Relaxed surfaces of RhPdB (Fdd2)

Miller indices refer to the conventional cell with roughly a = 8.7 Å, b = 10.1 Å, c = 6.7 Å. A slab's termination, or an adsorbate's site, needn't be the most stable one. Unless it was free, the lattice is the bulk crystal's, which may come from another functional.

A (010) slab (8 B, 8 Pd and 8 Rh atoms), relaxed in RPBE:
24
Lattice="5.5264 0 0 -1.4701 5.3273 0 0 0 24.1532" pbc="T T F"
B 1.638 1.145 7.776
Pd 0.204 2.616 8.167
Rh -1.265 5.137 8.243
Pd 2.998 2.618 8.256
Rh 1.549 5.121 8.368
B 4.32 1.184 9.281
B 0.016 4.461 9.753
Rh 4.645 2.805 10.731
Pd 1.781 3.51 10.723
Rh 5.361 0.128 10.872
Pd 2.497 0.868 10.872
B 0.715 1.746 11.89
B 3.521 3.817 12.263
Rh 2.195 2.538 13.281
Pd 2.201 5.301 13.282
Rh -0.56 2.56 13.422
Pd -0.589 5.314 13.43
B 0.798 3.866 14.4
B 3.49 1.815 14.872
Rh 2.496 0.192 15.786
Pd 5.225 0.923 15.897
Rh 1.79 2.81 15.911
Pd 4.496 3.556 15.986
B 2.697 4.547 16.378

A (010) slab with H added as an adsorbate (8 B, 1 H, 8 Pd and 8 Rh atoms), relaxed in RPBE with the first 17 atoms held:
25
Lattice="5.5264 0 0 -1.4701 5.3273 0 0 0 24.1532" pbc="T T F"
B 1.638 1.145 6.526
Pd 0.204 2.616 6.917
Pd 2.998 2.618 7.006
Rh -1.265 5.137 6.993
Rh 1.549 5.121 7.118
B 4.32 1.184 8.031
B 0.016 4.461 8.503
Rh 4.645 2.805 9.481
Pd 1.781 3.51 9.473
Rh 5.361 0.128 9.622
Pd 2.497 0.868 9.622
B 0.715 1.746 10.64
B 3.521 3.817 11.013
Rh 2.195 2.538 12.031
Pd 2.201 5.301 12.032
Rh -0.56 2.56 12.172
Pd -0.589 5.314 12.18
B 0.774 3.867 13.142
B 3.481 1.849 13.641
Rh 2.53 0.206 14.546
Pd 5.223 0.941 14.688
Rh 1.801 2.858 14.674
Pd 4.499 3.576 14.732
B 2.721 4.569 15.191
H 1.396 1.236 15.486

A (010) slab with H added as an adsorbate (8 B, 1 H, 8 Pd and 8 Rh atoms), relaxed in RPBE with the first 17 atoms held:
25
Lattice="5.5264 0 0 -1.4701 5.3273 0 0 0 24.1532" pbc="T T F"
B 1.638 1.145 6.526
Pd 0.204 2.616 6.917
Pd 2.998 2.618 7.006
Rh -1.265 5.137 6.993
Rh 1.549 5.121 7.118
B 4.32 1.184 8.031
B 0.016 4.461 8.503
Rh 4.645 2.805 9.481
Pd 1.781 3.51 9.473
Rh 5.361 0.128 9.622
Pd 2.497 0.868 9.622
B 0.715 1.746 10.64
B 3.521 3.817 11.013
Rh 2.195 2.538 12.031
Pd 2.201 5.301 12.032
Rh -0.56 2.56 12.172
Pd -0.589 5.314 12.18
B 0.804 3.889 13.121
B 3.454 1.78 13.609
Rh 2.459 0.195 14.537
Pd 5.171 0.907 14.698
Rh 1.719 2.842 14.669
Pd 4.43 3.543 14.75
B 2.631 4.543 15.195
H 0.266 2.5 15.604

A (010) slab with H added as an adsorbate (8 B, 1 H, 8 Pd and 8 Rh atoms), relaxed in RPBE with the first 17 atoms held:
25
Lattice="5.5264 0 0 -1.4701 5.3273 0 0 0 24.1532" pbc="T T F"
B 1.638 1.145 6.526
Pd 0.204 2.616 6.917
Pd 2.998 2.618 7.006
Rh -1.265 5.137 6.993
Rh 1.549 5.121 7.118
B 4.32 1.184 8.031
B 0.016 4.461 8.503
Rh 4.645 2.805 9.481
Pd 1.781 3.51 9.473
Rh 5.361 0.128 9.622
Pd 2.497 0.868 9.622
B 0.715 1.746 10.64
B 3.521 3.817 11.013
Rh 2.195 2.538 12.031
Pd 2.201 5.301 12.032
Rh -0.56 2.56 12.172
Pd -0.589 5.314 12.18
B 0.79 3.853 13.172
B 3.498 1.765 13.607
Rh 2.542 0.141 14.548
Pd 5.228 0.854 14.624
Rh 1.814 2.783 14.644
Pd 4.494 3.519 14.705
B 2.653 4.493 15.501
H 2.78 4.357 16.719
